Relaxed crystal structures

C2N2SeS2 (Pnma), relaxed in r2SCAN+D4:
{"group": "Pnma", "cell": {"a": 9.678, "b": 12.95, "c": 4.334}, "sites": [["C", "8d", 0.1982, 0.1083, -0.0011], ["N", "8d", 0.2026, 0.601, 0.3492], ["Se", "4c", 0.4545, 0.25, 0.5116], ["S", "8d", 0.0576, 0.117, 0.2224]]}

C2N4S2 (P21/c), relaxed in r2SCAN+D4:
{"group": "P2_1/c", "cell": {"a": 6.375, "b": 3.709, "c": 11.73, "beta": 108.65}, "sites": [["S", "4e", -0.2203, 0.1716, 0.1053], ["N", "4e", 0.0461, 0.2029, 0.1415], ["N", "4e", 0.2877, 0.0122, 0.0267], ["C", "4e", 0.0954, 0.061, 0.0481]]}

CNSCl (P21), relaxed in r2SCAN+D4:
{"group": "P2_1", "cell": {"a": 3.885, "b": 7.289, "c": 5.956, "beta": 91.56}, "sites": [["N", "2a", 0.002, 0, -0.0666], ["C", "2a", 0.0998, -0.1307, -0.1561], ["S", "2a", 0.2384, -0.3206, -0.2838], ["Cl", "2a", 0.4092, -0.202, -0.5723]]}

CNSI (P21), relaxed in r2SCAN+D4:
{"group": "P2_1", "cell": {"a": 4.317, "b": 8.324, "c": 5.862, "beta": 98.82}, "sites": [["N", "2a", 0.0614, 0, -0.2264], ["C", "2a", 0.2353, -0.0836, -0.1092], ["S", "2a", 0.4712, -0.2191, 0.033], ["I", "2a", 0.7233, -0.0784, -0.6209]]}

CNSBr (P21), relaxed in r2SCAN+D4:
{"group": "P2_1", "cell": {"a": 4.021, "b": 8.338, "c": 5.551, "beta": 83.28}, "sites": [["N", "2a", -0.0892, 0, -0.0901], ["C", "2a", 0.0565, -0.1053, -0.1914], ["S", "2a", 0.2535, -0.2655, -0.3203], ["Br", "2a", 0.4892, -0.1568, -0.6604]]}

C2N4SeS (Pc), relaxed in r2SCAN+D4:
{"group": "Pc", "cell": {"a": 6.316, "b": 3.752, "c": 11.699, "beta": 107.54}, "sites": [["S", "2a", -0.223, 0.391, 0.1053], ["Se", "2a", 0.2384, 0.036, -0.1148], ["N", "2a", 0.0434, 0.4186, 0.1399], ["N", "2a", -0.2886, 0.2091, -0.0258], ["N", "2a", -0.0566, 0.0128, -0.145], ["N", "2a", 0.2947, 0.237, 0.0302], ["C", "2a", 0.0974, 0.2776, 0.0463], ["C", "2a", -0.0948, 0.1564, -0.0497]]}

C2N4TeS (Pc), relaxed in r2SCAN+D4:
{"group": "Pc", "cell": {"a": 6.232, "b": 3.806, "c": 11.8, "beta": 105.79}, "sites": [["S", "2a", -0.226, 0.3161, 0.1053], ["Te", "2a", 0.2693, -0.0416, -0.1272], ["N", "2a", 0.0421, 0.3392, 0.1369], ["N", "2a", -0.2859, 0.1371, -0.0238], ["N", "2a", -0.0586, -0.0609, -0.1458], ["N", "2a", 0.3046, 0.1715, 0.0311], ["C", "2a", 0.1027, 0.2028, 0.0439], ["C", "2a", -0.0898, 0.082, -0.0503]]}

C2N4TeS (P21), relaxed in r2SCAN+D4:
{"group": "P2_1", "cell": {"a": 6.211, "b": 3.833, "c": 11.489, "beta": 105.98}, "sites": [["S", "2a", -0.2175, 0.3161, -0.138], ["Te", "2a", 0.2811, -0.0572, -0.3723], ["N", "2a", 0.05, 0.3403, -0.1065], ["N", "2a", -0.2792, 0.1256, -0.2697], ["N", "2a", -0.05, -0.0724, -0.3946], ["N", "2a", 0.3138, 0.16, -0.2122], ["C", "2a", 0.1103, 0.1936, -0.1998], ["C", "2a", -0.0827, 0.0698, -0.2964]]}

C2N4TeS (P21/m), relaxed in r2SCAN+D4:
{"group": "P2_1/m", "cell": {"a": 3.823, "b": 7.629, "c": 9.909, "beta": 119.42}, "sites": [["S", "2e", -0.0524, 0.25, 0.0259], ["Te", "2e", 0.0333, 0.25, 0.5358], ["N", "4f", -0.0449, 0.0849, 0.1285], ["N", "4f", -0.0125, 0.0713, 0.3766], ["C", "4f", -0.0301, 0.1533, 0.2575]]}

C2N4TeS (Cm), relaxed in r2SCAN+D4:
{"group": "Cm", "cell": {"a": 9.925, "b": 7.618, "c": 3.864, "beta": 119.96}, "sites": [["S", "2a", -0.229, 0, 0], ["Te", "2a", 0.275, 0, 0.0775], ["N", "4b", -0.1234, 0.1637, 0.0119], ["N", "4b", 0.1237, 0.1822, 0.0434], ["C", "4b", 0.0062, 0.0967, 0.0277]]}
